Relaxed crystal structures

GaCrSbO6 (P42nm), relaxed in r2SCAN+U:
{"group": "P4_2nm", "cell": {"a": 4.528, "c": 9.055}, "sites": [["Ga", "2a", 0, 0, 0], ["Cr", "2a", 0, 0, 0.3319], ["Sb", "2a", 0, 0, 0.6651], ["O", "4c", 0.1921, 0.1921, 0.1686], ["O", "4c", 0.1942, 0.1942, 0.4945], ["O", "4c", 0.2029, 0.2029, 0.8325]]}

CdCrIO6 (P312), relaxed in r2SCAN+U:
{"group": "P312", "cell": {"a": 5.112, "c": 4.828}, "sites": [["Cd", "1a", 0, 0, 0], ["Cr", "1d", "1/3", "2/3", 0.5], ["I", "1f", "2/3", "1/3", 0.5], ["O", "6l", 0.3737, 0.0131, 0.7175]]}

CaCrTeO6 (Cc), relaxed in r2SCAN+U:
{"group": "Cc", "cell": {"a": 5.046, "b": 8.877, "c": 10.078, "beta": 90.68}, "sites": [["Ca", "4a", 0, 0.0035, 0], ["Cr", "4a", 0.0048, 0.3372, 0.7496], ["Te", "4a", 0.4944, 0.1653, 0.7503], ["O", "4a", 0.1164, 0.4938, 0.644], ["O", "4a", 0.1774, 0.188, 0.1463], ["O", "4a", 0.1816, 0.1839, 0.643], ["O", "4a", 0.2993, 0.3121, 0.857], ["O", "4a", 0.3108, 0.3147, 0.3541], ["O", "4a", 0.3674, 0.0022, 0.8565]]}

LaCrSbO6 (Cc), relaxed in r2SCAN+U:
{"group": "Cc", "cell": {"a": 5.131, "b": 8.992, "c": 10.411, "beta": 90.74}, "sites": [["La", "4a", 0, 0.0049, 0], ["Cr", "4a", 0.0004, 0.3355, 0.2501], ["Sb", "4a", 0.0109, 0.3356, 0.75], ["O", "4a", 0.1355, 0.4978, 0.1439], ["O", "4a", 0.1896, 0.1875, 0.1474], ["O", "4a", 0.2118, 0.1878, 0.6447], ["O", "4a", 0.322, 0.3127, 0.3525], ["O", "4a", 0.3288, 0.3145, 0.8561], ["O", "4a", 0.3933, 0.0109, 0.8548]]}

YCrTeO6 (P-31c), relaxed in r2SCAN+U:
{"group": "P-31c", "cell": {"a": 5.121, "c": 9.728}, "sites": [["Y", "2b", 0, 0, 0], ["Cr", "2c", "1/3", "2/3", 0.25], ["Te", "2d", "2/3", "1/3", 0.25], ["O", "12i", 0.009, 0.3655, 0.6403]]}

GaGeSbO6 (P42nm), relaxed in r2SCAN+U:
{"group": "P4_2nm", "cell": {"a": 4.538, "c": 8.95}, "sites": [["Ga", "2a", 0, 0, 0], ["Ge", "2a", 0, 0, 0.3322], ["Sb", "2a", 0, 0, 0.6669], ["O", "4c", 0.1901, 0.1901, 0.1714], ["O", "4c", 0.192, 0.192, 0.4937], ["O", "4c", 0.2018, 0.2018, 0.8333]]}

LaCrSbO6 (Cc), relaxed in r2SCANh:
{"group": "Cc", "cell": {"a": 5.112, "b": 8.957, "c": 10.398, "beta": 90.73}, "sites": [["La", "4a", 0, 0.005, 0], ["Cr", "4a", 0.0006, 0.3357, 0.2501], ["Sb", "4a", 0.011, 0.3354, 0.7499], ["O", "4a", 0.1352, 0.4979, 0.1444], ["O", "4a", 0.1902, 0.1881, 0.1477], ["O", "4a", 0.2123, 0.1878, 0.6452], ["O", "4a", 0.3216, 0.3124, 0.3523], ["O", "4a", 0.3287, 0.3141, 0.8556], ["O", "4a", 0.3939, 0.0108, 0.8543]]}
